Relaxed structures: KTa0.5Sb0.5O3/AgTaO3 on NdScO3(001)

Each layer is strained to the substrate's lattice, and an alloy is one ordered cell. In a superlattice, the layers' middles were held while the interfaces relaxed.

A superlattice of the two layers (Ag11K13O72Sb7Ta17), relaxed in r2SCAN:
120
Lattice="5.683 0 0 0 5.683 0 -0.0033 0 47.0793" pbc="T T T"
Ta 0.047 0.02 0.006
Sb 2.839 2.861 0.002
O 4.258 1.446 0.112
O 4.249 4.292 0.106
Ag 0.037 2.857 1.917
O 2.559 2.887 1.939
Ag 2.93 5.668 1.935
O 0.223 0.022 1.954
O 4.169 1.313 3.685
O 4.41 4.139 3.689
Ta 0.171 0.016 3.914
Ta 3.024 2.832 3.861
O 1.337 1.532 4.088
O 1.558 4.388 4.091
Ag 2.874 0.002 5.849
O 3.168 2.834 5.824
Ag 0.071 2.869 5.824
O 5.345 5.671 5.826
O 1.422 1.42 7.532
O 1.42 4.261 7.532
Ta 0 0 7.767
Ta 2.842 2.841 7.767
O 4.263 1.422 8.002
O 4.261 4.263 8.002
O 0.35 0 9.709
Ag 2.864 0 9.709
O 2.491 2.841 9.709
Ag 5.661 2.842 9.709
O 4.263 1.422 11.415
O 4.261 4.263 11.415
Ta 0 0 11.65
Ta 2.841 2.841 11.65
O 1.422 1.42 11.885
O 1.42 4.261 11.885
Ag 2.819 0 13.592
O 5.333 0 13.592
Ag 0.022 2.841 13.592
O 3.192 2.842 13.592
O 1.339 1.504 15.311
O 1.489 4.343 15.311
Ta 2.692 2.853 15.505
Ta 5.526 5.677 15.555
O 4.173 1.343 15.758
O 4.339 4.186 15.756
O 0.314 0.029 17.472
Ag 2.776 0.017 17.476
Ag 5.563 2.832 17.501
O 2.579 2.865 17.467
O 4.238 1.429 19.275
O 4.23 4.305 19.271
Ta 5.563 0.018 19.398
Ta 2.684 2.86 19.425
O 1.39 1.456 19.558
O 1.385 4.264 19.557
K 2.807 0.016 21.382
O 5.576 0.016 21.373
O 3.026 2.859 21.382
Ag 5.63 2.857 21.403
Ta 5.658 0.013 23.338
O 1.411 1.439 23.285
Sb 2.838 2.854 23.34
O 1.41 4.269 23.284
O 4.258 1.425 23.393
O 4.259 4.282 23.393
O 0.035 0.009 25.325
K 2.831 0.009 25.324
K 0 2.851 25.315
O 2.808 2.851 25.315
Sb -0.001 0.006 27.297
O 1.422 1.43 27.309
O 4.258 1.43 27.287
Ta 2.836 2.848 27.298
O 1.422 4.266 27.309
O 4.258 4.266 27.287
K 2.841 0.003 29.274
O 5.676 0.003 29.274
O 2.846 2.845 29.275
K 5.68 2.845 29.274
Ta -0.001 0 31.251
O 1.417 1.419 31.251
O 4.263 1.419 31.252
Sb 2.84 2.841 31.251
O 1.417 4.264 31.251
O 4.263 4.264 31.252
O -0.001 0 33.23
K 2.84 0 33.23
K -0.001 2.841 33.23
O 2.839 2.841 33.229
Sb -0.002 0 35.208
O 1.421 1.423 35.209
O 4.258 1.423 35.208
Ta 2.84 2.841 35.208
O 1.421 4.26 35.209
O 4.258 4.26 35.208
O -0.003 0 37.186
K 2.84 0 37.187
K -0.002 2.842 37.187
O 2.84 2.842 37.187
Ta -0.001 0.005 39.166
O 1.416 1.423 39.161
O 4.262 1.423 39.17
Sb 2.839 2.846 39.165
O 1.416 4.269 39.162
O 4.262 4.269 39.17
O 0.011 0.009 41.145
K 2.838 0.009 41.144
K 0 2.85 41.144
O 2.825 2.851 41.143
Sb 5.679 0.013 43.124
O 1.42 1.437 43.143
O 4.256 1.437 43.1
Ta 2.845 2.855 43.121
O 1.42 4.273 43.144
O 4.256 4.272 43.101
K 2.854 0.017 45.101
O 5.613 0.02 45.096
O 2.9 2.857 45.106
K 5.673 2.859 45.098
O 1.411 1.439 46.98
O 1.405 4.283 46.971
